Relaxed structures: Pnma SrV2O6(001) on Fm-3m ZrO2(111)

2 cells of SrV2O6(001) on 6 of ZrO2(111), with [010] along [10-1]; the film is strained by −1.5% and −3.4% in the plane and +3.3% along its normal. The learned potential PET-MAD placed the film on the substrate, for up to three pairs of terminations. DFT then relaxed up to 6 Å on each side of the interface, with the rest of the substrate held and the rest of the film rigid, and the same atoms of each slab alone.

The interface (156 O, 12 Sr, 24 V and 42 Zr atoms), relaxed in r2SCAN+rVV10:
234
Lattice="3.5926 0 0 0 18.6677 0 0 0 53.76" pbc="T T F"
O 0.003 2.074 7.308
O 1.799 5.186 7.308
O 0.003 8.297 7.308
O 1.799 11.408 7.308
O 0.003 14.52 7.308
O 1.799 17.631 7.308
Zr 1.795 3.103 8.102
Zr 3.591 6.214 8.102
Zr 1.795 9.326 8.102
Zr 3.591 12.437 8.102
Zr 1.795 15.548 8.102
Zr 3.591 18.66 8.102
O 1.798 1.035 8.842
O 0.002 4.146 8.842
O 1.798 7.258 8.842
O 0.002 10.369 8.842
O 1.798 13.48 8.842
O 0.002 16.591 8.842
O 1.797 3.109 10.25
O 0.001 6.221 10.25
O 1.797 9.332 10.25
O 0.001 12.443 10.25
O 1.797 15.554 10.25
O 0.001 18.666 10.25
Zr 1.792 1.035 10.995
Zr 3.588 4.146 10.995
Zr 1.792 7.257 10.995
Zr 3.588 10.369 10.995
Zr 1.792 13.48 10.995
Zr 3.588 16.591 10.995
O 0.001 2.072 11.724
O 1.797 5.184 11.724
O 0.001 8.295 11.724
O 1.797 11.406 11.724
O 0.001 14.518 11.724
O 1.797 17.629 11.724
O 1.796 1.037 13.194
O 0 4.148 13.194
O 1.796 7.26 13.194
O 0 10.371 13.194
O 1.796 13.482 13.194
O 0 16.593 13.194
Zr 0 2.074 13.928
Zr 1.796 5.186 13.928
Zr 0 8.297 13.928
Zr 1.796 11.408 13.928
Zr 0 14.519 13.928
Zr 1.796 17.631 13.928
O 0 0 14.661
O 1.796 3.111 14.661
O 0 6.223 14.661
O 1.796 9.334 14.661
O 0 12.445 14.661
O 1.796 15.556 14.661
O 0 2.074 16.128
O 1.796 5.186 16.128
O 0 8.297 16.128
O 1.796 11.408 16.128
O 0 14.519 16.128
O 1.796 17.631 16.128
Zr 0 0 16.861
Zr 1.796 3.111 16.861
Zr 0 6.223 16.861
Zr 1.796 9.334 16.861
Zr 0 12.445 16.861
Zr 1.796 15.556 16.861
O 1.796 1.037 17.594
O 0 4.148 17.594
O 1.796 7.26 17.594
O 0 10.371 17.594
O 1.796 13.482 17.594
O 0 16.593 17.594
O 0 0 19.061
O 1.796 3.111 19.061
O 0 6.223 19.061
O 1.796 9.334 19.061
O 0 12.445 19.061
O 1.796 15.556 19.061
Zr 1.796 1.037 19.794
Zr 0 4.148 19.794
Zr 1.796 7.26 19.794
Zr 0 10.371 19.794
Zr 1.796 13.482 19.794
Zr 0 16.593 19.794
O 0 2.074 20.528
O 1.796 5.186 20.528
O 0 8.297 20.528
O 1.796 11.408 20.528
O 0 14.519 20.528
O 1.796 17.631 20.528
O 3.55 4.114 21.972
O 1.776 7.246 21.963
O 1.84 13.447 21.973
O 0.021 16.58 21.963
O 1.773 1.1 22.053
O 0.023 10.434 22.054
Zr 3.562 2.111 22.721
Zr 1.749 5.218 22.743
Zr 0.004 8.255 22.722
Zr 1.827 11.444 22.721
Zr 0.046 14.552 22.744
Zr 1.791 17.589 22.722
O 3.533 6.186 23.431
O 1.812 9.249 23.433
O 1.855 15.52 23.431
O 3.576 18.583 23.433
O 1.723 3.25 23.56
O 0.074 12.584 23.561
O 3.477 1.963 24.81
O 1.913 11.296 24.81
O 0.057 8.254 24.901
O 1.739 17.588 24.9
O 1.701 5.463 25.076
O 0.095 14.798 25.076
Zr 1.824 9.318 25.568
Zr 3.564 18.653 25.568
Zr 1.659 3.03 25.657
Zr 0.136 12.364 25.657
Zr 3.448 6.271 25.78
Zr 1.94 15.605 25.78
O 3.444 4 26.188
O 1.946 13.333 26.187
O 1.662 1.075 26.438
O 0.136 10.409 26.438
O 1.928 7.575 26.671
O 3.461 16.91 26.671
O 3.582 5.796 27.919
O 1.806 15.131 27.919
O 1.593 3.569 27.959
O 0.204 12.903 27.959
V 3.401 4.102 28.339
V 1.988 13.437 28.339
O 3.327 1.939 28.38
O 2.062 11.273 28.38
V 1.473 1.51 28.829
O 0.397 9.186 28.84
V 0.326 10.844 28.83
O 1.4 18.519 28.838
Sr 2.241 7.503 29.109
Sr 3.148 16.837 29.108
O 3.247 4.172 29.935
O 2.142 13.508 29.935
O 1.393 1.961 30.416
O 0.404 11.295 30.418
O 0.72 6.519 30.706
O 1.075 15.852 30.706
O 2.547 8.984 31.202
O 2.838 18.316 31.202
Sr 2.833 2.791 32.215
Sr 2.551 12.124 32.213
V 0.812 6.212 32.305
V 0.982 15.546 32.305
O 0.947 4.563 32.496
O 0.847 13.896 32.496
O 2.635 6.54 32.783
V 2.629 8.568 32.755
O 2.752 15.874 32.783
V 2.758 17.902 32.756
O 0.844 8.086 33.084
O 0.95 17.419 33.084
O 2.693 0.665 33.617
O 2.693 9.999 33.617
O 0.895 2.58 34.208
O 0.895 11.914 34.208
O 2.693 4.496 34.794
O 2.693 13.83 34.794
V 0.897 3.99 35.115
O 0.897 5.997 35.146
V 0.897 13.324 35.115
O 0.897 15.331 35.146
O 2.694 7.939 35.292
O 2.694 17.272 35.292
Sr 0.896 0.393 35.475
Sr 0.896 9.727 35.475
V 2.693 6.325 35.641
V 2.693 15.658 35.641
O 0.897 3.645 36.697
O 0.897 12.979 36.697
O 2.693 1.406 37.019
O 2.693 10.739 37.019
O 2.693 6.067 37.273
O 2.693 15.401 37.273
O 0.896 8.303 37.599
O 0.896 17.637 37.599
V 2.693 1.657 38.653
V 2.693 10.99 38.653
Sr 0.897 5.059 38.822
Sr 0.897 14.393 38.822
O 2.695 3.267 39.007
O 2.695 12.601 39.007
O 0.897 1.328 39.145
O 0.897 10.662 39.145
V 0.897 8.654 39.18
V 0.897 17.988 39.18
O 2.694 9.16 39.5
O 2.694 18.494 39.5
O 0.897 7.249 40.095
O 0.897 16.583 40.095
O 2.696 5.331 40.676
O 2.696 14.665 40.676
O 0.897 3.408 41.246
O 0.897 12.742 41.246
O 2.693 1.898 41.626
V 2.692 3.91 41.56
O 2.693 11.232 41.626
V 2.692 13.244 41.56
O 0.896 9.278 41.82
O 0.896 18.611 41.82
Sr 2.693 7.489 42.018
Sr 2.693 16.823 42.018
V 0.895 1.573 42.101
V 0.895 10.907 42.101
O 2.696 4.325 43.116
O 2.696 13.659 43.116
O 0.899 6.493 43.598
O 0.899 15.827 43.598
O 0.897 1.903 43.715
O 0.897 11.237 43.715
O 2.696 8.976 44.102
O 2.696 18.31 44.102
Sr 2.691 2.904 45.169
V 0.899 6.244 45.228
Sr 2.691 12.238 45.169
V 0.899 15.578 45.228
O 0.895 4.589 45.617
O 0.895 13.923 45.617
O 2.692 6.575 45.676
V 2.694 8.668 45.691
O 2.692 15.909 45.676
V 2.694 18.002 45.691
O 0.896 8.086 46.016
O 0.896 17.42 46.016
O 2.695 0.801 46.454
O 2.695 10.135 46.454

The strained slab of Pnma SrV2O6(001) alone (72 O, 12 Sr and 24 V atoms), relaxed in r2SCAN+rVV10:
108
Lattice="3.5926 0 0 0 18.6677 0 0 0 32" pbc="T T F"
O 2.693 5.472 6.698
O 2.694 14.806 6.698
O 0.896 3.419 7.137
O 0.897 12.753 7.137
O 2.693 1.906 7.471
V 2.692 4.007 7.465
O 2.693 11.24 7.471
V 2.693 13.341 7.465
O 0.897 9.254 7.557
O 0.896 18.588 7.558
V 0.897 1.578 7.933
V 0.896 10.912 7.932
Sr 2.693 7.576 7.971
Sr 2.692 16.91 7.971
O 2.693 4.312 9.054
O 2.693 13.646 9.054
O 0.897 6.57 9.431
O 0.896 15.904 9.431
O 0.896 1.827 9.56
O 0.897 11.161 9.56
O 2.693 9.002 10.028
O 2.693 18.336 10.028
V 0.897 6.245 11.046
V 0.896 15.579 11.046
Sr 2.693 2.824 11.123
Sr 2.693 12.158 11.122
O 0.897 4.616 11.335
O 0.897 13.95 11.336
O 2.693 6.571 11.53
O 2.693 15.905 11.53
V 2.693 8.586 11.583
V 2.693 17.92 11.584
O 0.897 8.087 11.896
O 0.897 17.421 11.896
O 2.694 0.671 12.468
O 2.694 10.005 12.468
O 0.896 2.586 13.06
O 0.896 11.92 13.06
O 2.693 4.502 13.646
O 2.693 13.836 13.646
V 0.897 3.996 13.967
O 0.897 6.003 13.998
V 0.897 13.33 13.967
O 0.897 15.337 13.998
O 2.695 7.945 14.144
O 2.695 17.279 14.144
Sr 0.897 0.399 14.326
Sr 0.897 9.733 14.326
V 2.694 6.331 14.492
V 2.694 15.665 14.492
O 0.897 3.651 15.549
O 0.897 12.985 15.549
O 2.694 1.412 15.87
O 2.694 10.745 15.87
O 2.694 6.073 16.125
O 2.694 15.407 16.125
O 0.896 8.309 16.451
O 0.896 17.643 16.451
V 2.693 1.663 17.505
V 2.693 10.996 17.505
Sr 0.898 5.066 17.674
Sr 0.898 14.399 17.674
O 2.696 3.273 17.858
O 2.696 12.607 17.858
O 0.898 1.334 17.997
V 0.898 8.66 18.031
O 0.898 10.668 17.997
V 0.898 17.994 18.031
O 2.694 9.166 18.352
O 2.694 18.5 18.352
O 0.898 7.255 18.947
O 0.898 16.589 18.947
O 2.696 5.337 19.528
O 2.696 14.671 19.528
O 0.898 3.414 20.098
O 0.898 12.748 20.098
V 2.693 3.916 20.412
V 2.693 13.25 20.412
O 2.693 1.905 20.477
O 2.693 11.238 20.477
O 0.897 9.284 20.672
O 0.897 18.617 20.672
Sr 2.694 7.495 20.869
Sr 2.694 16.829 20.869
V 0.895 1.579 20.953
V 0.895 10.913 20.953
O 2.696 4.332 21.967
O 2.696 13.665 21.967
O 0.899 6.499 22.45
O 0.899 15.833 22.45
O 0.897 1.909 22.566
O 0.897 11.243 22.566
O 2.696 8.982 22.954
O 2.696 18.316 22.954
Sr 2.692 2.91 24.02
Sr 2.692 12.244 24.02
V 0.9 6.25 24.079
V 0.9 15.584 24.079
O 0.896 4.596 24.469
O 2.692 6.581 24.528
V 2.694 8.674 24.543
O 0.896 13.929 24.469
O 2.692 15.915 24.528
V 2.694 18.008 24.543
O 0.896 8.092 24.867
O 0.896 17.426 24.867
O 2.695 0.807 25.306
O 2.695 10.141 25.306
